Relaxed structures from a DFT study of SiI2N(CH3)2 adsorbed on Si-terminated tetragonal MoSi2(112)

They can include metastable forms and reference structures, such as a clean host or a free molecule. Learned potentials proposed many of the starting structures, and made any amorphous part.

A slab (C2H6I2Mo24NSi61), relaxed in rev-vdW-DF2 with the first 48 atoms held:
96
Lattice="12.8556 0 0 -3.222 9.6417 0 0 0 25" pbc="T T F"
Si 3.178 3.18 6
Si 9.606 3.18 6
Si -0.039 6.394 6
Si 6.389 6.394 6
Si 3.172 9.608 6
Si 9.6 9.608 6
Si 5.609 2.397 6.673
Si 12.036 2.397 6.673
Si 2.392 5.611 6.673
Si 8.82 5.611 6.673
Si -0.825 8.825 6.673
Si 5.603 8.825 6.673
Mo 1.581 1.583 7.321
Mo 8.009 1.583 7.321
Mo 4.793 4.797 7.321
Mo 11.22 4.797 7.321
Mo 1.576 8.011 7.321
Mo 8.004 8.011 7.321
Si 3.982 0.769 7.968
Si 10.41 0.769 7.968
Si 0.765 3.983 7.968
Si 7.193 3.983 7.968
Si 3.977 7.197 7.968
Si 10.404 7.197 7.968
Si 3.196 3.199 8.641
Si 9.624 3.199 8.641
Si -0.02 6.413 8.641
Si 6.407 6.413 8.641
Si 3.191 9.627 8.641
Si 9.619 9.627 8.641
Mo 5.597 2.385 9.289
Mo 12.024 2.385 9.289
Mo 2.38 5.599 9.289
Mo 8.808 5.599 9.289
Mo -0.836 8.813 9.289
Mo 5.591 8.813 9.289
Si 1.57 1.571 9.937
Si 7.997 1.571 9.937
Si 4.781 4.785 9.937
Si 11.209 4.785 9.937
Si 1.564 7.999 9.937
Si 7.992 7.999 9.937
Si 4 0.787 10.609
Si 10.428 0.787 10.609
Si 0.784 4.001 10.609
Si 7.212 4.001 10.609
Si 3.995 7.215 10.609
Si 10.423 7.215 10.609
Mo 3.187 3.188 11.261
Mo 9.604 3.197 11.291
Mo -0.026 6.396 11.257
Mo 6.408 6.385 11.27
Mo 3.183 9.625 11.259
Mo 9.61 9.617 11.262
Si 5.588 2.408 11.827
Si 8.814 5.634 11.849
Si -0.819 8.832 11.849
Si 12.038 2.39 11.862
Si 2.391 5.614 11.854
Si 5.615 8.819 11.862
Si 1.586 1.565 12.729
Si 8.024 1.562 12.722
Si -1.589 4.798 12.662
Si 1.574 7.987 12.732
Si 8.022 7.991 12.746
Si 4.79 4.787 12.755
Mo 4.009 0.799 13.164
Mo 10.457 0.797 13.174
Mo 0.803 4.021 13.177
Mo -2.391 7.232 13.16
Mo 4.015 7.237 13.159
Mo 7.24 4.04 13.288
Si 6.412 6.411 13.836
Si 3.227 9.546 13.844
Si 9.666 3.114 13.856
Si 3.217 3.166 13.859
Si 0.006 6.366 13.862
Si 9.642 9.55 13.863
Si 5.808 2.194 14.265
Si -0.626 8.732 14.332
Si -0.545 2.25 14.351
Si 9.258 5.436 14.37
Si 2.586 5.539 14.35
Si 5.776 8.765 14.378
Si 7.286 4.145 15.786
H 7.648 7.119 16.244
N 8.778 5.305 16.253
H 10.201 3.758 16.642
C 8.445 6.64 16.826
H 9.345 7.273 16.78
C 9.901 4.731 17.047
H 10.757 5.423 16.994
I 7.735 1.998 17.127
I 5.343 5.051 17.138
H 8.116 6.523 17.868
H 9.588 4.606 18.094

A slab (C2H6I2Mo24NSi61), relaxed in rev-vdW-DF2 with the first 48 atoms held:
96
Lattice="12.8556 0 0 -3.222 9.6417 0 0 0 25" pbc="T T F"
Si 3.178 3.18 6
Si 9.606 3.18 6
Si -0.039 6.394 6
Si 6.389 6.394 6
Si 3.172 9.608 6
Si 9.6 9.608 6
Si 5.609 2.397 6.673
Si 12.036 2.397 6.673
Si 2.392 5.611 6.673
Si 8.82 5.611 6.673
Si -0.825 8.825 6.673
Si 5.603 8.825 6.673
Mo 1.581 1.583 7.321
Mo 8.009 1.583 7.321
Mo 4.793 4.797 7.321
Mo 11.22 4.797 7.321
Mo 1.576 8.011 7.321
Mo 8.004 8.011 7.321
Si 3.982 0.769 7.968
Si 10.41 0.769 7.968
Si 0.765 3.983 7.968
Si 7.193 3.983 7.968
Si 3.977 7.197 7.968
Si 10.404 7.197 7.968
Si 3.196 3.199 8.641
Si 9.624 3.199 8.641
Si -0.02 6.413 8.641
Si 6.407 6.413 8.641
Si 3.191 9.627 8.641
Si 9.619 9.627 8.641
Mo 5.597 2.385 9.289
Mo 12.024 2.385 9.289
Mo 2.38 5.599 9.289
Mo 8.808 5.599 9.289
Mo -0.836 8.813 9.289
Mo 5.591 8.813 9.289
Si 1.57 1.571 9.937
Si 7.997 1.571 9.937
Si 4.781 4.785 9.937
Si 11.209 4.785 9.937
Si 1.564 7.999 9.937
Si 7.992 7.999 9.937
Si 4 0.787 10.609
Si 10.428 0.787 10.609
Si 0.784 4.001 10.609
Si 7.212 4.001 10.609
Si 3.995 7.215 10.609
Si 10.423 7.215 10.609
Mo 3.197 3.168 11.268
Mo 9.612 3.184 11.261
Mo -0.026 6.415 11.265
Mo 6.399 6.401 11.268
Mo 3.169 9.619 11.291
Mo 9.613 9.615 11.271
Si 5.599 2.423 11.849
Si 12.036 2.398 11.848
Si 8.821 5.62 11.848
Si -0.841 8.842 11.834
Si 2.406 5.601 11.863
Si 5.603 8.819 11.865
Si 1.573 1.562 12.743
Si 8.065 1.574 12.658
Si 4.823 4.785 12.734
Si 11.216 4.764 12.713
Si 1.59 7.977 12.696
Si 8.017 7.992 12.728
Mo 0.81 4.013 13.148
Mo 10.45 0.81 13.175
Mo 7.26 4.031 13.166
Mo -2.412 7.228 13.174
Mo 4.02 7.23 13.179
Mo 4.01 0.824 13.294
Si 3.218 3.205 13.818
Si -0.003 6.286 13.83
Si 9.657 3.148 13.868
Si 6.437 6.341 13.873
Si 3.207 9.512 13.871
Si 9.65 9.572 13.873
Si 6.116 2.176 14.32
Si -0.605 2.308 14.334
Si 9.062 5.507 14.325
Si -0.517 8.535 14.33
Si 2.624 5.502 14.377
Si 5.899 8.674 14.351
Si 3.591 0.932 15.731
H 1.785 8.079 16.087
N -0.221 8.8 16.245
H 0.597 6.898 16.713
C 0.904 7.955 16.733
H -2.262 9.151 16.736
H -1.671 7.493 17.045
I 1.962 2.344 17.066
C -1.411 8.563 17.098
I 5.703 1.517 17.222
H 1.163 8.249 17.761
H -1.188 8.843 18.138

A slab (C2H6I2Mo24NSi61), relaxed in rev-vdW-DF2 with the first 48 atoms held:
96
Lattice="12.8556 0 0 -3.222 9.6417 0 0 0 25" pbc="T T F"
Si 3.178 3.18 6
Si 9.606 3.18 6
Si -0.039 6.394 6
Si 6.389 6.394 6
Si 3.172 9.608 6
Si 9.6 9.608 6
Si 5.609 2.397 6.673
Si 12.036 2.397 6.673
Si 2.392 5.611 6.673
Si 8.82 5.611 6.673
Si -0.825 8.825 6.673
Si 5.603 8.825 6.673
Mo 1.581 1.583 7.321
Mo 8.009 1.583 7.321
Mo 4.793 4.797 7.321
Mo 11.22 4.797 7.321
Mo 1.576 8.011 7.321
Mo 8.004 8.011 7.321
Si 3.982 0.769 7.968
Si 10.41 0.769 7.968
Si 0.765 3.983 7.968
Si 7.193 3.983 7.968
Si 3.977 7.197 7.968
Si 10.404 7.197 7.968
Si 3.196 3.199 8.641
Si 9.624 3.199 8.641
Si -0.02 6.413 8.641
Si 6.407 6.413 8.641
Si 3.191 9.627 8.641
Si 9.619 9.627 8.641
Mo 5.597 2.385 9.289
Mo 12.024 2.385 9.289
Mo 2.38 5.599 9.289
Mo 8.808 5.599 9.289
Mo -0.836 8.813 9.289
Mo 5.591 8.813 9.289
Si 1.57 1.571 9.937
Si 7.997 1.571 9.937
Si 4.781 4.785 9.937
Si 11.209 4.785 9.937
Si 1.564 7.999 9.937
Si 7.992 7.999 9.937
Si 4 0.787 10.609
Si 10.428 0.787 10.609
Si 0.784 4.001 10.609
Si 7.212 4.001 10.609
Si 3.995 7.215 10.609
Si 10.423 7.215 10.609
Mo 3.191 3.201 11.265
Mo 9.615 3.187 11.268
Mo -0.027 6.401 11.271
Mo 6.385 6.405 11.291
Mo 3.192 9.596 11.268
Mo 9.607 9.611 11.261
Si 12.037 2.406 11.848
Si 2.376 5.628 11.834
Si -0.825 8.825 11.848
Si 5.593 8.85 11.849
Si 5.622 2.387 11.863
Si 8.819 5.605 11.865
Si 1.576 1.55 12.713
Si 8.04 1.571 12.734
Si 4.806 4.763 12.696
Si 11.234 4.778 12.728
Si 1.568 7.99 12.744
Si 8.059 8.002 12.658
Mo 4.027 0.799 13.148
Mo 10.477 0.818 13.166
Mo 0.805 4.014 13.174
Mo 7.236 4.016 13.179
Mo -2.411 7.238 13.175
Mo 4.004 7.251 13.294
Si 3.213 3.071 13.83
Si 3.213 9.632 13.818
Si 9.653 3.128 13.873
Si 6.424 6.298 13.871
Si 0.01 6.359 13.873
Si 9.651 9.576 13.868
Si -0.578 2.294 14.325
Si 2.7 5.321 14.33
Si 6.11 8.605 14.32
Si -0.613 8.737 14.334
Si 5.841 2.288 14.377
Si 9.115 5.461 14.351
Si 3.584 7.358 15.732
H 5.005 4.868 16.092
N 2.996 5.583 16.244
H 3.816 3.68 16.706
C 4.121 4.738 16.732
H 0.953 5.931 16.732
H 1.547 4.274 17.041
C 1.805 5.344 17.095
I 1.953 8.769 17.067
I 5.694 7.944 17.224
H 4.375 5.027 17.764
H 2.025 5.624 18.135
